Relaxed structures: R-3c LaAlO3(01-12) on P-3m1 CaI2(0001)

3 cells of LaAlO3(01-12) on 5 of CaI2(0001), with [2-201] along [1-100]; the film is strained by +2.5% and −1.4% in the plane and −0.2% along its normal. The learned potential PET-MAD placed the film on the substrate, for up to three pairs of terminations. DFT then relaxed up to 6 Å on each side of the interface, with the rest of the substrate held and the rest of the film rigid, and the same atoms of each slab alone.

The interface (30 Al, 15 Ca, 30 I, 30 La and 90 O atoms), relaxed in r2SCAN+rVV10:
195
Lattice="0 7.7468 0 -11.1816 -3.8734 0 0 0 53.76" pbc="T T F"
I -8.947 -2.585 7.262
I -6.711 1.289 7.262
I -2.238 1.289 7.262
I -4.475 5.162 7.262
I -0.002 5.162 7.262
Ca -8.949 -0.005 9.028
Ca -4.476 -0.005 9.028
Ca -6.713 3.868 9.028
Ca -2.24 3.868 9.028
Ca -0.004 7.742 9.028
I -6.71 -1.291 10.805
I -8.946 2.583 10.805
I -4.473 2.583 10.805
I -0.001 2.583 10.805
I -2.237 6.456 10.805
I -8.945 -2.582 14.27
I -6.709 1.291 14.27
I -2.236 1.291 14.27
I -4.473 5.165 14.27
I 0 5.165 14.27
Ca -8.945 0 16.049
Ca -4.473 0 16.049
Ca 0 0 16.049
Ca -6.709 3.873 16.049
Ca -2.236 3.873 16.049
I -6.709 -1.291 17.828
I -8.945 2.582 17.828
I -4.473 2.582 17.828
I 0 2.582 17.828
I -2.236 6.456 17.828
I -8.855 -2.552 21.14
I -0.029 5.159 21.162
I -2.32 1.334 21.285
I -6.608 1.381 21.263
I -4.497 5.288 21.334
Ca -11.095 -3.836 22.835
Ca -8.894 0.046 22.895
Ca -2.258 3.936 23.003
Ca -6.728 3.945 23.083
Ca -4.527 0.091 23.202
I -11.155 -1.256 24.611
I -8.98 2.566 24.707
I -2.106 6.582 24.705
I -6.811 -1.239 24.855
I -4.456 2.74 24.928
O -5.19 0.011 27.574
O -8.925 3.907 27.59
O -1.486 3.881 27.583
La -10.417 -2.294 27.886
La -6.677 1.571 27.857
La -2.972 5.433 27.88
O -10.472 -0.327 29.302
O -3.018 -0.334 29.302
O -6.742 3.537 29.289
Al -4.911 -0.28 29.365
O -8.61 1.641 29.383
O -1.16 1.64 29.404
Al -8.638 3.588 29.368
Al -1.189 3.593 29.37
O -4.893 5.513 29.404
O -8.696 -2.102 29.643
O -6.857 -0.173 29.618
O -4.97 1.764 29.624
O -10.586 3.693 29.633
O -3.135 3.693 29.642
O -1.246 5.636 29.632
Al -8.701 -0.204 29.696
Al -1.25 -0.213 29.698
Al -4.979 3.661 29.699
La -6.832 -2.145 31.305
O -4.805 -0.324 31.328
La -10.562 1.727 31.306
La -3.105 1.725 31.306
O -8.526 3.542 31.325
O -1.074 3.547 31.33
La -10.552 -2.168 31.435
La -6.824 1.703 31.429
La -3.1 5.579 31.435
O -8.837 -0.091 31.459
O -1.387 -0.102 31.461
O -5.12 3.769 31.461
O -6.811 -0.308 33.12
O -10.537 3.567 33.118
O -3.085 3.566 33.118
O -8.754 -2.158 33.173
O -5.027 1.714 33.177
O -1.299 5.588 33.177
Al -8.683 -0.214 33.303
Al -4.949 -0.218 33.267
Al -1.229 -0.217 33.304
Al -8.674 3.653 33.265
Al -4.958 3.656 33.304
Al -1.222 3.655 33.266
O -10.547 -0.126 33.413
O -3.093 -0.126 33.413
O -8.6 1.717 33.387
O -1.146 1.717 33.387
O -6.82 3.748 33.413
O -4.873 5.591 33.387
La -6.818 -2.154 35.16
La -10.538 -2.145 35.174
O -8.552 -0.326 35.167
O -1.098 -0.326 35.167
O -5.08 -0.102 35.167
La -10.545 1.719 35.16
La -6.811 1.728 35.174
La -3.091 1.719 35.16
O -4.825 3.547 35.167
O -8.808 3.772 35.167
O -1.353 3.772 35.167
La -3.084 5.602 35.174
O -10.538 -0.3 36.921
O -3.084 -0.3 36.921
O -8.757 1.727 36.947
O -1.302 1.727 36.947
O -6.811 3.574 36.921
O -5.03 5.6 36.947
Al -8.676 -0.21 37.053
Al -4.948 -0.21 37.053
Al -1.221 -0.21 37.053
Al -8.676 3.663 37.053
Al -4.948 3.663 37.053
Al -1.221 3.663 37.053
O -8.593 -2.149 37.159
O -6.813 -0.118 37.184
O -4.866 1.725 37.159
O -10.54 3.755 37.184
O -3.086 3.755 37.184
O -1.139 5.598 37.159
La -10.538 -2.147 38.932
La -6.804 -2.138 38.946
O -4.818 -0.319 38.939
O -8.801 -0.094 38.939
O -1.346 -0.094 38.939
La -10.531 1.736 38.946
La -6.811 1.727 38.932
La -3.076 1.736 38.946
O -8.545 3.555 38.939
O -1.091 3.555 38.939
O -5.073 3.779 38.939
La -3.084 5.6 38.932
O -8.75 -2.139 40.719
O -6.804 -0.292 40.693
O -5.023 1.734 40.719
O -10.531 3.581 40.693
O -3.077 3.581 40.693
O -1.295 5.608 40.719
Al -8.668 -0.203 40.825
Al -4.941 -0.203 40.825
Al -1.214 -0.203 40.825
Al -8.668 3.671 40.825
Al -4.941 3.67 40.825
Al -1.214 3.671 40.825
O -8.586 1.732 40.931
O -1.132 1.732 40.931
O -4.859 5.605 40.931
O -10.533 -0.111 40.956
O -3.079 -0.111 40.956
O -6.806 3.763 40.956
O -8.518 -0.327 42.642
O -1.064 -0.327 42.642
O -4.791 3.547 42.642
La -10.521 -2.134 42.673
La -6.794 1.74 42.673
La -3.067 5.613 42.673
La -6.783 -2.156 42.795
O -5.078 -0.094 42.769
La -10.51 1.718 42.795
La -3.056 1.718 42.795
O -8.805 3.78 42.769
O -1.351 3.78 42.769
Al -8.641 -0.225 44.405
Al -1.187 -0.225 44.405
Al -4.914 3.648 44.405
O -10.49 -0.263 44.486
O -3.036 -0.263 44.486
O -8.649 1.674 44.476
O -1.194 1.674 44.476
O -6.763 3.611 44.486
O -4.921 5.547 44.476
O -8.73 -2.068 44.7
Al -4.995 -0.111 44.727
O -5.002 1.806 44.7
Al -8.722 3.763 44.727
Al -1.267 3.763 44.727
O -1.275 5.679 44.7
O -6.872 -0.088 44.784
O -10.6 3.786 44.784
O -3.145 3.786 44.784
La -10.719 -1.951 46.242
La -6.992 1.922 46.242
La -3.264 5.796 46.242
O -4.715 -0.43 46.511
O -8.442 3.443 46.511
O -0.988 3.443 46.511

The strained slab of R-3c LaAlO3(01-12) alone (30 Al, 30 La and 90 O atoms), relaxed in r2SCAN+rVV10:
150
Lattice="0 7.7468 0 -11.1816 -3.8734 0 0 0 32" pbc="T T F"
O -5.214 0.038 6.532
O -8.941 3.912 6.532
O -1.487 3.912 6.532
La -10.409 -2.291 6.809
La -6.681 1.582 6.809
La -2.954 5.456 6.809
O -10.472 -0.317 8.24
O -3.018 -0.317 8.24
O -6.745 3.556 8.24
Al -4.914 -0.269 8.311
O -8.613 1.656 8.339
O -1.158 1.656 8.339
Al -8.642 3.604 8.31
Al -1.187 3.605 8.311
O -4.885 5.53 8.339
O -8.701 -2.089 8.578
Al -8.706 -0.192 8.644
O -6.862 -0.16 8.577
Al -1.252 -0.192 8.644
O -4.974 1.784 8.578
O -10.589 3.713 8.577
Al -4.979 3.682 8.644
O -3.135 3.713 8.577
O -1.247 5.658 8.578
La -6.837 -2.131 10.249
La -10.564 1.743 10.249
La -3.11 1.743 10.249
O -4.805 -0.312 10.273
O -8.532 3.561 10.272
O -1.077 3.561 10.273
La -10.555 -2.153 10.374
O -8.845 -0.082 10.406
O -1.391 -0.082 10.406
La -6.828 1.721 10.374
O -5.118 3.791 10.406
La -3.101 5.594 10.374
O -8.757 -2.142 12.122
O -6.814 -0.292 12.065
O -5.03 1.731 12.122
O -10.541 3.582 12.065
O -3.087 3.582 12.065
O -1.303 5.605 12.122
Al -8.687 -0.2 12.247
Al -4.952 -0.204 12.209
Al -1.233 -0.2 12.247
Al -8.679 3.67 12.209
Al -4.96 3.674 12.247
Al -1.224 3.67 12.209
O -8.604 1.733 12.331
O -1.149 1.733 12.331
O -4.877 5.607 12.331
O -10.551 -0.11 12.357
O -3.096 -0.11 12.357
O -6.824 3.764 12.357
La -10.541 -2.129 14.118
La -6.822 -2.138 14.105
O -8.555 -0.31 14.111
O -1.101 -0.31 14.111
O -5.084 -0.086 14.111
La -10.549 1.735 14.105
La -6.814 1.744 14.118
La -3.094 1.735 14.105
O -4.828 3.563 14.111
O -8.811 3.788 14.111
O -1.357 3.788 14.111
La -3.087 5.618 14.118
O -10.541 -0.284 15.865
O -3.087 -0.284 15.865
O -8.76 1.743 15.892
O -1.306 1.743 15.892
O -6.814 3.59 15.865
O -5.033 5.617 15.892
Al -8.679 -0.194 15.998
Al -4.952 -0.194 15.998
Al -1.225 -0.194 15.998
Al -8.679 3.679 15.998
Al -4.952 3.679 15.998
Al -1.225 3.679 15.998
O -8.597 -2.133 16.103
O -6.816 -0.102 16.129
O -4.87 1.741 16.103
O -10.544 3.771 16.129
O -3.089 3.771 16.129
O -1.142 5.614 16.103
La -10.541 -2.131 17.877
La -6.807 -2.122 17.89
O -4.821 -0.303 17.883
O -8.804 -0.078 17.883
O -1.35 -0.078 17.883
La -6.814 1.743 17.877
La -10.534 1.752 17.89
La -3.08 1.752 17.89
O -8.548 3.571 17.883
O -1.094 3.571 17.883
O -5.077 3.795 17.883
La -3.087 5.616 17.877
O -6.807 -0.276 19.637
O -10.534 3.597 19.637
O -3.08 3.597 19.637
O -8.753 -2.123 19.664
O -5.026 1.75 19.664
O -1.299 5.624 19.664
Al -8.672 -0.187 19.77
Al -4.945 -0.187 19.769
Al -1.218 -0.187 19.77
Al -8.672 3.687 19.769
Al -4.945 3.686 19.77
Al -1.218 3.687 19.769
O -10.537 -0.095 19.901
O -3.082 -0.095 19.901
O -8.59 1.748 19.875
O -1.135 1.748 19.875
O -6.809 3.779 19.901
O -4.862 5.621 19.875
La -10.524 -2.118 21.618
O -8.522 -0.311 21.587
O -1.067 -0.311 21.587
La -6.797 1.756 21.618
O -4.795 3.563 21.587
La -3.07 5.629 21.618
La -6.786 -2.14 21.74
O -5.081 -0.078 21.713
La -10.513 1.734 21.74
La -3.059 1.734 21.74
O -8.809 3.796 21.713
O -1.354 3.796 21.713
Al -8.644 -0.209 23.349
Al -1.19 -0.209 23.349
Al -4.917 3.664 23.349
O -10.493 -0.247 23.43
O -3.039 -0.247 23.43
O -8.652 1.69 23.421
O -1.198 1.69 23.421
O -6.766 3.627 23.43
O -4.925 5.563 23.421
O -8.733 -2.052 23.645
O -5.006 1.822 23.645
O -1.279 5.695 23.645
O -6.876 -0.072 23.729
Al -4.998 -0.095 23.672
O -10.603 3.802 23.729
Al -8.725 3.779 23.672
O -3.148 3.802 23.729
Al -1.271 3.779 23.672
La -10.722 -1.935 25.187
La -6.995 1.938 25.187
La -3.268 5.812 25.187
O -4.718 -0.414 25.455
O -8.445 3.459 25.455
O -0.991 3.459 25.455
